Relaxed crystal structures

Ba2ZnGa7 (P-4m2), relaxed in r2SCAN:
{"group": "P-4m2", "cell": {"a": 4.522, "c": 10.829}, "sites": [["Ba", "2g", 0, 0.5, 0.25], ["Zn", "1a", 0, 0, 0], ["Ga", "1b", 0.5, 0.5, 0], ["Ga", "1c", 0.5, 0.5, 0.5], ["Ga", "1d", 0, 0, 0.5], ["Ga", "2g", 0, 0.5, 0.6296], ["Ga", "2g", 0, 0.5, 0.8727]]}

ZnGa3 (Pm-3m), relaxed in PBEsol:
{"group": "Pm-3m", "cell": {"a": 4.064}, "sites": [["Zn", "1a", 0, 0, 0], ["Ga", "3c", 0, 0.5, 0.5]]}

ZnGa7 (Pm), relaxed in r2SCAN:
{"group": "Pm", "cell": {"a": 4.611, "b": 4.221, "c": 7.754, "beta": 89.98}, "sites": [["Zn", "1a", 0.081, 0, 0.155], ["Ga", "1a", 0.932, 0, 0.8494], ["Ga", "1a", 0.5783, 0, 0.3342], ["Ga", "1a", 0.4257, 0, 0.6427], ["Ga", "1b", 0.07, 0.5, 0.6434], ["Ga", "1b", 0.9227, 0.5, 0.3342], ["Ga", "1b", 0.5761, 0.5, 0.8388], ["Ga", "1b", 0.4149, 0.5, 0.1447]]}

ZnGa3 (Cm), relaxed in r2SCAN:
{"group": "Cm", "cell": {"a": 7.81, "b": 4.156, "c": 4.572, "beta": 90.9}, "sites": [["Zn", "2a", 0.16, 0, 0.081], ["Ga", "2a", 0.8511, 0, 0.9487], ["Ga", "2a", 0.3449, 0, 0.5891], ["Ga", "2a", 0.6479, 0, 0.4315]]}

Ba3Zn2Ga4 (P-62m), relaxed in r2SCAN:
{"group": "P-62m", "cell": {"a": 7.618, "c": 5.146}, "sites": [["Ba", "3f", 0.6672, 0, 0], ["Zn", "2d", "1/3", "2/3", 0.5], ["Ga", "1b", 0, 0, 0.5], ["Ga", "3g", 0.334, 0, 0.5]]}

Ba3Zn2Ga4 (Cmmm), relaxed in r2SCAN:
{"group": "Cmmm", "cell": {"a": 7.575, "b": 13.272, "c": 5.147}, "sites": [["Ba", "2a", 0, 0, 0], ["Ba", "4i", 0, 0.3323, 0], ["Zn", "4h", 0.3319, 0, 0.5], ["Ga", "8q", 0.168, 0.1664, 0.5]]}

BaZn2Ga2 (I4/mmm), relaxed in PBEsol:
{"group": "I4/mmm", "cell": {"a": 4.455, "c": 10.675}, "sites": [["Ba", "2a", 0, 0, 0], ["Zn", "4d", 0, 0.5, 0.25], ["Ga", "4e", 0, 0, 0.3769]]}

BaZn3Ga (I4mm), relaxed in r2SCAN:
{"group": "I4mm", "cell": {"a": 4.519, "c": 10.727}, "sites": [["Ba", "2a", 0, 0, 0], ["Zn", "4b", 0, 0.5, 0.2474], ["Zn", "2a", 0, 0, 0.3733], ["Ga", "2a", 0, 0, 0.6263]]}

Zn5Ga (P-62m), relaxed in PBEsol:
{"group": "P-62m", "cell": {"a": 4.559, "c": 4.932}, "sites": [["Ga", "1a", 0, 0, 0], ["Zn", "2c", "1/3", "2/3", 0], ["Zn", "3g", 0.3349, 0, 0.5]]}

Ba2Zn5Ga3 (Amm2), relaxed in r2SCAN:
{"group": "Amm2", "cell": {"a": 6.294, "b": 6.466, "c": 10.764}, "sites": [["Ba", "2a", 0, 0, 0.025], ["Ba", "2b", 0.5, 0, 0.5], ["Zn", "8f", 0.2541, 0.2794, 0.261], ["Zn", "2a", 0, 0, 0.3706], ["Ga", "2a", 0, 0, 0.625], ["Ga", "2b", 0.5, 0, 0.1513], ["Ga", "2b", 0.5, 0, 0.9029]]}

Zn5Ga (P-6m2), relaxed in r2SCAN:
{"group": "P-6m2", "cell": {"a": 2.658, "c": 14.719}, "sites": [["Ga", "1a", 0, 0, 0], ["Zn", "2h", "1/3", "2/3", 0.1806], ["Zn", "2g", 0, 0, 0.3411], ["Zn", "1d", "1/3", "2/3", 0.5]]}
